Relaxed surfaces of W4O20Li15 (P-1)

Miller indices refer to the conventional cell with roughly a = 6.4 Å, b = 15.4 Å, c = 7.9 Å, alpha = 85.6°, beta = 90.5°, gamma = 114.7°. A slab's termination, or an adsorbate's site, needn't be the most stable one. Unless it was free, the lattice is the bulk crystal's, which may come from another functional.

A (010) slab (30 Li, 40 O and 8 W atoms, net moment 2 μB), relaxed in r2SCAN+U:
78
Lattice="6.482 0 0 -0.0669 7.9312 0 0 0 28.5857" pbc="T T F"
Li 1.514 5.475 6.571
O 2.837 1.218 6.665
O 6.149 5.231 6.715
Li 0.985 0.741 6.962
O 2.422 3.971 6.969
Li 4.303 4.625 6.995
O 5.603 0.139 7.177
Li 3.288 7.548 7.734
Li 0.033 3.573 7.773
O 1.402 6.928 7.778
W 2.859 2.492 7.909
O 4.673 2.989 7.927
W 6.022 6.566 7.991
O 1.05 2.049 8.442
O 4.29 5.988 8.423
Li 5.529 1.457 8.822
O 3.496 0.871 9.258
O 0.071 4.831 9.384
Li 4.576 4.214 9.512
Li 1.617 0.201 9.573
O 6.207 7.323 9.842
O 2.916 3.28 9.885
Li 4.043 6.855 10.213
Li 0.908 2.869 10.279
O 5.38 2.301 10.669
O 2.14 6.338 10.687
W 3.593 1.792 11.03
W 0.457 5.802 11.075
O 4.98 5.259 11.185
O 1.75 1.284 11.318
Li 6.263 0.774 11.639
Li 2.969 4.647 11.669
O 4.166 0.229 11.883
O 0.924 4.258 11.927
Li 5.487 3.549 12.231
Li 2.231 7.574 12.343
O 3.532 2.893 12.55
O 0.203 6.879 12.543
Li 4.781 6.52 13.015
Li 1.681 2.198 13.073
O 6.259 1.834 13.544
O 2.932 5.822 13.537
Li 4.233 1.141 13.745
Li 0.974 5.165 13.857
O 2.364 0.555 14.204
O 5.539 4.456 14.16
Li 0.266 0.009 14.449
Li 3.496 4.067 14.42
O 4.712 7.431 14.769
O 1.482 3.455 14.902
W 6.008 2.911 15.012
W 2.869 6.923 15.057
O 4.324 2.377 15.402
O 1.082 6.415 15.418
Li 5.553 5.846 15.809
Li 2.42 1.859 15.875
O 0.256 1.392 16.246
O 3.547 5.436 16.202
Li 4.913 0.583 16.515
Li 1.886 4.501 16.574
O 6.391 3.884 16.704
O 2.967 7.844 16.829
Li 0.933 7.258 17.266
O 5.413 6.666 17.646
O 2.172 2.726 17.665
W 0.441 2.148 18.098
O 1.79 5.725 18.16
W 3.604 6.223 18.177
O 5.061 1.786 18.31
Li 6.43 5.142 18.316
Li 3.175 1.166 18.354
O 0.926 0.644 18.912
Li 5.544 0.042 19.126
Li 2.16 4.089 19.093
O 4.04 4.743 19.118
O 0.314 3.483 19.374
O 3.626 7.497 19.422
Li 4.949 3.24 19.517

A (010) slab with H added as an adsorbate (1 H, 30 Li, 40 O and 8 W atoms, net moment 1 μB), relaxed in r2SCAN+U with the first 23 atoms held:
79
Lattice="6.482 0 0 -0.0669 7.9312 0 0 0 28.5857" pbc="T T F"
Li 1.514 5.475 6.571
O 2.837 1.218 6.665
O 6.149 5.231 6.715
Li 0.985 0.741 6.962
O 2.422 3.971 6.969
Li 4.303 4.625 6.995
O 5.603 0.139 7.177
Li 3.288 7.548 7.734
Li 0.033 3.573 7.773
O 1.402 6.928 7.778
W 2.859 2.492 7.909
O 4.673 2.989 7.927
W 6.022 6.566 7.991
O 1.05 2.049 8.442
O 4.29 5.988 8.423
Li 5.529 1.457 8.822
O 3.496 0.871 9.258
O 0.071 4.831 9.384
Li 4.576 4.214 9.512
Li 1.617 0.201 9.573
O 6.207 7.323 9.842
O 2.916 3.28 9.885
Li 4.043 6.855 10.213
Li 0.912 2.865 10.281
O 5.384 2.294 10.666
O 2.138 6.341 10.683
W 3.594 1.789 11.036
W 0.453 5.809 11.072
O 4.978 5.261 11.185
O 1.753 1.29 11.328
Li 2.969 4.629 11.632
Li 6.271 0.798 11.666
O 4.164 0.223 11.887
O 0.919 4.261 11.919
Li 5.494 3.523 12.216
Li 2.224 7.594 12.33
O 3.554 2.897 12.545
O 0.204 6.883 12.543
Li 4.773 6.521 12.979
Li 1.674 2.229 13.145
O 2.933 5.781 13.512
O 6.237 1.828 13.574
Li 4.301 1.153 13.777
Li 1.015 5.109 13.81
O 2.364 0.506 14.212
O 5.562 4.487 14.19
Li 3.446 3.926 14.376
Li 0.194 7.908 14.398
O 1.514 3.346 14.843
O 4.703 7.379 14.773
W 6.099 2.989 15.022
W 2.857 6.861 15.025
O 4.413 2.321 15.415
O 1.072 6.336 15.402
Li 2.53 1.847 15.819
Li 5.487 5.859 15.787
O 3.511 5.402 16.206
O 0.319 1.188 16.26
Li 4.845 0.562 16.43
Li 1.76 4.462 16.488
O 2.942 7.811 16.83
O 6.311 3.691 16.861
Li 0.899 7.168 17.21
O 5.374 6.614 17.647
O 2.14 2.677 17.788
W 0.422 1.968 17.927
O 1.734 5.686 18.139
W 3.549 6.211 18.153
Li 6.373 5.091 18.272
Li 3.156 1.104 18.382
O 5.081 1.699 18.359
O 0.899 0.573 18.925
Li 2.136 4.092 19.054
O 3.969 4.746 19.135
Li 5.445 7.899 19.139
Li 4.837 3.238 19.248
O 3.58 7.468 19.419
O 0.284 3.457 19.538
H 0.359 3.087 20.422

A (010) slab with H added as an adsorbate (1 H, 30 Li, 40 O and 8 W atoms, net moment 1 μB), relaxed in r2SCAN+U with the first 23 atoms held:
79
Lattice="6.482 0 0 -0.0669 7.9312 0 0 0 28.5857" pbc="T T F"
Li 1.514 5.475 6.571
O 2.837 1.218 6.665
O 6.149 5.231 6.715
Li 0.985 0.741 6.962
O 2.422 3.971 6.969
Li 4.303 4.625 6.995
O 5.603 0.139 7.177
Li 3.288 7.548 7.734
Li 0.033 3.573 7.773
O 1.402 6.928 7.778
W 2.859 2.492 7.909
O 4.673 2.989 7.927
W 6.022 6.566 7.991
O 1.05 2.049 8.442
O 4.29 5.988 8.423
Li 5.529 1.457 8.822
O 3.496 0.871 9.258
O 0.071 4.831 9.384
Li 4.576 4.214 9.512
Li 1.617 0.201 9.573
O 6.207 7.323 9.842
O 2.916 3.28 9.885
Li 4.043 6.855 10.213
Li 0.904 2.863 10.277
O 5.384 2.287 10.666
O 2.134 6.345 10.692
W 3.596 1.778 11.036
W 0.442 5.819 11.082
O 4.978 5.261 11.178
O 1.751 1.291 11.325
Li 2.95 4.598 11.528
Li 6.272 0.818 11.707
O 4.156 0.226 11.907
O 0.922 4.264 11.909
Li 5.493 3.529 12.232
Li 2.217 7.6 12.33
O 3.545 2.914 12.522
O 0.201 6.884 12.559
Li 1.637 2.306 13.108
Li 4.79 6.449 13.061
O 6.218 1.844 13.567
O 2.922 5.817 13.593
Li 4.291 1.205 13.774
Li 1.008 5.133 13.827
O 2.349 0.558 14.221
O 5.549 4.526 14.172
Li 3.439 3.915 14.28
Li 0.226 0.058 14.446
O 1.503 3.413 14.779
O 4.687 7.395 14.847
W 6.085 3.007 15.037
W 2.835 6.952 15.05
O 4.356 2.401 15.369
O 1.055 6.429 15.458
Li 2.431 1.967 15.842
Li 5.592 5.83 15.78
O 0.252 1.407 16.289
Li 1.754 4.417 16.419
O 3.406 5.482 16.368
Li 4.83 0.809 16.466
O 6.289 3.896 16.774
O 2.946 7.887 16.871
Li 0.873 7.47 17.146
O 2.12 2.829 17.699
O 5.442 6.73 17.701
W 0.372 2.253 18.098
W 3.7 6.338 18.128
O 5.002 1.842 18.343
Li 6.339 5.097 18.257
Li 3.105 1.251 18.367
O 1.606 5.974 18.437
O 0.874 0.73 18.927
Li 2.076 4.181 19.123
O 3.931 4.831 19.092
H 1.397 6.668 19.083
Li 5.488 0.204 19.196
O 0.236 3.561 19.411
O 3.582 7.579 19.418
Li 4.855 3.319 19.487

A (010) slab with H added as an adsorbate (1 H, 30 Li, 40 O and 8 W atoms, net moment 1 μB), relaxed in r2SCAN+U with the first 23 atoms held:
79
Lattice="6.482 0 0 -0.0669 7.9312 0 0 0 28.5857" pbc="T T F"
Li 1.514 5.475 6.571
O 2.837 1.218 6.665
O 6.149 5.231 6.715
Li 0.985 0.741 6.962
O 2.422 3.971 6.969
Li 4.303 4.625 6.995
O 5.603 0.139 7.177
Li 3.288 7.548 7.734
Li 0.033 3.573 7.773
O 1.402 6.928 7.778
W 2.859 2.492 7.909
O 4.673 2.989 7.927
W 6.022 6.566 7.991
O 1.05 2.049 8.442
O 4.29 5.988 8.423
Li 5.529 1.457 8.822
O 3.496 0.871 9.258
O 0.071 4.831 9.384
Li 4.576 4.214 9.512
Li 1.617 0.201 9.573
O 6.207 7.323 9.842
O 2.916 3.28 9.885
Li 4.043 6.855 10.213
Li 0.908 2.865 10.277
O 5.382 2.295 10.666
O 2.138 6.34 10.686
W 3.595 1.785 11.037
W 0.453 5.807 11.073
O 4.978 5.261 11.185
O 1.75 1.294 11.326
Li 2.97 4.628 11.619
Li 6.267 0.799 11.672
O 4.159 0.223 11.889
O 0.921 4.257 11.917
Li 5.479 3.538 12.226
Li 2.219 7.599 12.34
O 3.551 2.898 12.543
O 0.206 6.88 12.547
Li 4.78 6.502 13.004
Li 1.659 2.298 13.096
O 2.936 5.798 13.535
O 6.216 1.821 13.564
Li 4.268 1.185 13.783
Li 1.005 5.12 13.814
O 2.351 0.514 14.217
O 5.561 4.49 14.189
Li 3.451 3.94 14.405
Li 0.193 7.908 14.394
O 1.504 3.385 14.809
O 4.707 7.403 14.781
W 6.104 2.967 15.014
W 2.872 6.882 15.042
O 4.377 2.378 15.444
O 1.08 6.365 15.428
Li 2.362 1.779 15.76
Li 5.526 5.851 15.81
O 3.512 5.418 16.231
O 0.283 1.393 16.3
Li 4.864 0.596 16.421
Li 1.657 4.645 16.425
O 6.336 3.826 16.819
O 2.95 7.845 16.838
Li 0.927 7.345 17.238
H 3.133 3.054 17.287
O 5.389 6.695 17.643
O 2.322 2.779 17.736
W 0.243 2.249 18.074
O 1.761 5.773 18.177
W 3.576 6.246 18.175
Li 6.395 5.158 18.269
O 5.008 1.84 18.446
Li 2.931 1.051 18.473
O 0.934 0.772 18.841
Li 5.564 0.013 19.131
Li 2.142 4.16 19.126
O 4.026 4.756 19.115
O 0.345 3.543 19.392
O 3.628 7.499 19.45
Li 4.974 3.349 19.716

A (010) slab with H added as an adsorbate (1 H, 30 Li, 40 O and 8 W atoms, net moment 1 μB), relaxed in r2SCAN+U with the first 23 atoms held:
79
Lattice="6.482 0 0 -0.0669 7.9312 0 0 0 28.5857" pbc="T T F"
Li 1.514 5.475 6.571
O 2.837 1.218 6.665
O 6.149 5.231 6.715
Li 0.985 0.741 6.962
O 2.422 3.971 6.969
Li 4.303 4.625 6.995
O 5.603 0.139 7.177
Li 3.288 7.548 7.734
Li 0.033 3.573 7.773
O 1.402 6.928 7.778
W 2.859 2.492 7.909
O 4.673 2.989 7.927
W 6.022 6.566 7.991
O 1.05 2.049 8.442
O 4.29 5.988 8.423
Li 5.529 1.457 8.822
O 3.496 0.871 9.258
O 0.071 4.831 9.384
Li 4.576 4.214 9.512
Li 1.617 0.201 9.573
O 6.207 7.323 9.842
O 2.916 3.28 9.885
Li 4.043 6.855 10.213
Li 0.909 2.867 10.278
O 5.382 2.296 10.666
O 2.137 6.342 10.686
W 3.594 1.788 11.035
W 0.453 5.809 11.072
O 4.978 5.263 11.186
O 1.75 1.295 11.327
Li 2.97 4.633 11.636
Li 6.268 0.801 11.669
O 4.16 0.225 11.889
O 0.921 4.259 11.916
Li 5.48 3.539 12.227
Li 2.219 7.6 12.338
O 3.551 2.899 12.543
O 0.204 6.881 12.546
Li 4.776 6.517 12.99
Li 1.666 2.29 13.105
O 2.934 5.8 13.529
O 6.221 1.818 13.563
Li 4.266 1.184 13.781
Li 0.998 5.12 13.812
O 2.352 0.516 14.215
O 5.561 4.485 14.192
Li 3.457 3.941 14.412
Li 0.194 7.905 14.392
O 1.507 3.385 14.812
O 4.707 7.401 14.778
W 6.108 2.961 15.014
W 2.873 6.883 15.038
O 4.384 2.371 15.442
O 1.076 6.367 15.423
Li 2.362 1.776 15.778
Li 5.515 5.848 15.808
O 3.505 5.412 16.225
O 0.287 1.396 16.304
Li 4.86 0.601 16.422
Li 1.632 4.683 16.406
O 6.338 3.828 16.825
O 2.954 7.843 16.833
Li 0.913 7.36 17.228
H 3.091 3.137 17.292
O 5.385 6.698 17.64
O 2.329 2.77 17.76
W 0.245 2.261 18.081
O 1.756 5.782 18.174
W 3.572 6.251 18.173
Li 6.389 5.167 18.273
Li 2.947 1.058 18.466
O 5.012 1.84 18.451
O 0.944 0.779 18.834
Li 5.565 0.022 19.125
Li 2.13 4.173 19.147
O 4.019 4.762 19.117
O 0.336 3.548 19.407
O 3.626 7.501 19.449
Li 4.963 3.352 19.716

A (010) slab with H added as an adsorbate (1 H, 30 Li, 40 O and 8 W atoms, net moment 1 μB), relaxed in r2SCAN+U with the first 23 atoms held:
79
Lattice="6.482 0 0 -0.0669 7.9312 0 0 0 28.5857" pbc="T T F"
Li 1.514 5.475 6.571
O 2.837 1.218 6.665
O 6.149 5.231 6.715
Li 0.985 0.741 6.962
O 2.422 3.971 6.969
Li 4.303 4.625 6.995
O 5.603 0.139 7.177
Li 3.288 7.548 7.734
Li 0.033 3.573 7.773
O 1.402 6.928 7.778
W 2.859 2.492 7.909
O 4.673 2.989 7.927
W 6.022 6.566 7.991
O 1.05 2.049 8.442
O 4.29 5.988 8.423
Li 5.529 1.457 8.822
O 3.496 0.871 9.258
O 0.071 4.831 9.384
Li 4.576 4.214 9.512
Li 1.617 0.201 9.573
O 6.207 7.323 9.842
O 2.916 3.28 9.885
Li 4.043 6.855 10.213
Li 0.91 2.865 10.283
O 5.384 2.299 10.665
O 2.135 6.338 10.69
W 3.595 1.793 11.033
W 0.45 5.802 11.076
O 4.975 5.262 11.193
O 1.752 1.297 11.323
Li 6.271 0.794 11.643
Li 2.972 4.642 11.675
O 4.159 0.224 11.881
O 0.917 4.257 11.928
Li 5.481 3.54 12.24
Li 2.217 7.598 12.317
O 0.197 6.884 12.54
O 3.558 2.893 12.551
Li 4.758 6.529 12.975
Li 1.699 2.261 13.132
O 6.236 1.801 13.547
O 2.932 5.799 13.534
Li 4.258 1.182 13.768
Li 1 5.089 13.843
O 2.345 0.535 14.18
O 5.578 4.444 14.248
Li 0.176 7.86 14.344
Li 3.49 3.95 14.469
O 4.704 7.397 14.76
O 1.516 3.368 14.864
W 6.125 2.885 15.022
W 2.852 6.922 15.022
O 4.403 2.331 15.44
O 1.065 6.38 15.41
Li 5.478 5.826 15.794
Li 2.436 1.852 15.892
O 3.489 5.451 16.233
O 0.276 1.394 16.341
Li 4.935 0.556 16.417
Li 1.671 4.666 16.423
O 2.94 7.886 16.786
O 6.319 3.825 16.883
Li 0.838 7.39 17.203
O 5.326 6.725 17.66
O 2.168 2.623 17.935
W 0.339 2.403 18.095
O 1.705 5.772 18.132
W 3.514 6.259 18.146
Li 3.353 1.244 18.246
Li 6.34 5.228 18.319
O 5.1 1.797 18.535
O 0.776 0.632 19.036
Li 5.453 0.054 19.194
Li 2.125 4.166 19.153
O 3.97 4.827 19.159
H 1.66 0.353 19.326
O 3.419 7.582 19.372
O 0.262 3.639 19.455
Li 4.887 3.333 19.66

A (010) slab (30 Li, 40 O and 8 W atoms), relaxed in r2SCAN+U with the first 23 atoms held:
78
Lattice="6.482 0 0 -0.0669 7.9312 0 0 0 28.5857" pbc="T T F"
Li 1.514 5.475 6.571
O 2.837 1.218 6.665
O 6.149 5.231 6.715
Li 0.985 0.741 6.962
O 2.422 3.971 6.969
Li 4.303 4.625 6.995
O 5.603 0.139 7.177
Li 3.288 7.548 7.734
Li 0.033 3.573 7.773
O 1.402 6.928 7.778
W 2.859 2.492 7.909
O 4.673 2.989 7.927
W 6.022 6.566 7.991
O 1.05 2.049 8.442
O 4.29 5.988 8.423
Li 5.529 1.457 8.822
O 3.496 0.871 9.258
O 0.071 4.831 9.384
Li 4.576 4.214 9.512
Li 1.617 0.201 9.573
O 6.207 7.323 9.842
O 2.916 3.28 9.885
Li 4.043 6.855 10.213
Li 0.91 2.866 10.282
O 5.384 2.297 10.663
O 2.135 6.341 10.689
W 3.596 1.791 11.034
W 0.45 5.807 11.076
O 4.977 5.263 11.189
O 1.753 1.295 11.325
Li 6.273 0.797 11.654
Li 2.97 4.638 11.66
O 4.16 0.225 11.888
O 0.918 4.259 11.923
Li 5.478 3.544 12.226
Li 2.22 7.595 12.328
O 3.557 2.897 12.545
O 0.199 6.882 12.547
Li 4.763 6.523 12.987
Li 1.697 2.274 13.122
O 6.235 1.803 13.533
O 2.928 5.813 13.536
Li 4.264 1.174 13.767
Li 0.998 5.107 13.828
O 2.35 0.538 14.204
O 5.57 4.454 14.221
Li 0.181 7.881 14.388
Li 3.485 3.97 14.469
O 1.51 3.379 14.848
O 4.701 7.399 14.784
W 6.118 2.9 14.999
W 2.855 6.918 15.036
O 4.403 2.33 15.427
O 1.064 6.374 15.418
Li 5.484 5.82 15.794
Li 2.48 1.854 15.853
O 3.487 5.411 16.209
O 0.291 1.385 16.298
Li 1.657 4.677 16.388
Li 4.912 0.583 16.473
O 2.935 7.834 16.83
O 6.304 3.796 16.858
Li 0.843 7.329 17.237
O 5.342 6.635 17.651
O 2.236 2.597 17.881
W 0.443 2.355 18.04
O 1.714 5.705 18.137
W 3.531 6.162 18.145
Li 6.349 5.145 18.294
Li 3.206 1.054 18.396
O 5.059 1.72 18.471
O 0.599 0.716 18.939
O 3.977 4.703 19.123
Li 2.125 4.138 19.191
Li 5.359 7.818 19.2
O 0.281 3.567 19.421
O 3.511 7.429 19.418
Li 4.935 3.257 19.658
